Relaxed structures from a DFT study of the gas-phase ligand exchange HfF4 + Al(C2H5)3 → Hf(C2H5)F3 + Al(C2H5)2F

They can include metastable forms and fragments. Learned potentials proposed many of the starting structures.

A free molecule (2 C, 3 F, 5 H and 1 Hf atoms, singlet), relaxed in ωB97X-D3(BJ):
11
pbc="F F F"
Hf 1.176 1.124 -0.202
C -0.813 0.207 -0.041
H -1.387 0.702 0.764
H -1.383 0.383 -0.973
C -0.669 -1.3 0.236
H -0.123 -1.491 1.176
H -1.645 -1.806 0.327
H -0.119 -1.812 -0.571
F 2.03 0.218 -1.652
F 0.913 2.985 -0.542
F 2.019 0.789 1.479

The products' complex (1 Al, 6 C, 4 F, 15 H and 1 Hf atoms, singlet), relaxed in ωB97X-D3(BJ):
27
pbc="F F F"
Hf 1.365 -0.823 -1.359
F 3.193 -0.387 -1.016
F 0.827 0.172 0.459
F 1.334 -0.904 -3.266
F -0.723 -0.353 -1.319
Al -0.813 0.851 0.048
C 1.234 -2.922 -0.758
H 2.176 -3.429 -1.037
H 0.44 -3.4 -1.363
C 0.949 -3.084 0.745
H 1.733 -2.614 1.362
H 0.892 -4.143 1.047
H -0.009 -2.617 1.032
C -2.146 0.393 1.381
H -3.156 0.53 0.953
H -2.07 -0.685 1.613
C -2.009 1.221 2.672
H -1.024 1.076 3.148
H -2.771 0.957 3.424
H -2.112 2.302 2.476
C -0.349 2.531 -0.83
H -0.088 3.305 -0.087
H -1.207 2.938 -1.393
C 0.839 2.309 -1.785
H 1.742 1.958 -1.249
H 0.596 1.589 -2.589
H 1.157 3.225 -2.309

An intermediate (1 Al, 6 C, 4 F, 15 H and 1 Hf atoms, singlet), relaxed in ωB97X-D3(BJ):
27
pbc="F F F"
Hf -0.287 -2.535 -0.142
F 0.37 -3.554 1.328
F -1.225 -1.169 1.196
F -2.029 -3.104 -0.652
F 0.659 -3.338 -1.61
Al -0.585 0.388 0.545
C 0.857 -0.542 -0.716
H 0.743 -0.911 -1.752
H 0.977 0.542 -0.907
C 2.177 -1.062 -0.104
H 3.022 -0.969 -0.802
H 2.163 -2.133 0.181
H 2.417 -0.512 0.817
C 0.424 1.331 1.924
H 1.013 0.623 2.536
H -0.298 1.783 2.628
C 1.339 2.429 1.354
H 0.772 3.159 0.751
H 1.861 3 2.14
H 2.122 2.013 0.695
C -1.938 1.154 -0.636
H -2.783 1.532 -0.032
H -1.522 2.049 -1.137
C -2.459 0.16 -1.688
H -3.209 0.603 -2.364
H -1.647 -0.218 -2.335
H -2.935 -0.718 -1.221

An intermediate (1 Al, 6 C, 4 F, 15 H and 1 Hf atoms, singlet), relaxed in ωB97X-D3(BJ):
27
pbc="F F F"
Hf 1.218 -2.27 -0.244
F 3.055 -2.738 0.011
F 1.756 -0.487 -1.377
F 0.345 -3.192 1.193
F 0.687 -3.265 -1.79
Al 0.589 0.35 -0.284
C -0.957 -0.904 -0.648
H -1.183 -1.946 -0.351
H -1.645 -0.35 0.023
C -1.37 -0.694 -2.117
H -2.429 -0.94 -2.294
H -0.764 -1.32 -2.789
H -1.225 0.353 -2.434
C 0.262 2.25 -0.503
H 0.514 2.526 -1.543
H 0.975 2.812 0.126
C -1.178 2.687 -0.183
H -1.452 2.463 0.862
H -1.328 3.769 -0.328
H -1.913 2.171 -0.822
C 1.424 -0.32 1.441
H 2.04 -1.191 1.739
H 2.174 0.494 1.498
C 0.323 -0.107 2.497
H 0.732 0.028 3.511
H -0.286 0.788 2.28
H -0.363 -0.967 2.525
